Relaxed point defects in ZrNiSiTe (P4/nmm)

Each is one defect in a periodic cell, named by the atoms that it adds and removes. Nearby atoms may have rearranged, and its site needn't be the most stable one. Unless it was free, the lattice is the bulk crystal's, which may come from another functional.

One interstitial He atom (HeNi4Si4Te4Zr4), relaxed in r2SCAN with the lattice free:
17
Lattice="-3.7793 -3.7793 0 -7.5586 -3.7793 10.2829 15.1172 15.1172 -20.5659" pbc="T T T"
He 12.283 12.283 -19.265
Te 10.393 10.393 -18.887
Zr 12.283 12.283 -17.33
Zr 6.614 6.614 -13.3
Te 8.503 8.503 -12.197
Ni 4.724 6.511 -10.423
Ni 6.717 8.503 -10.423
Te 2.834 2.834 -8.604
Zr 4.724 4.724 -7.296
Si 0.945 2.774 -5.108
Si 2.895 4.724 -5.108
Zr -0.945 -0.945 -3.017
Te 0.945 0.945 -1.698
Ni -2.834 -0.842 -0.14
Ni -1.048 0.945 -0.14
Si -6.614 -4.663 5.175
Si -4.785 -2.834 5.175
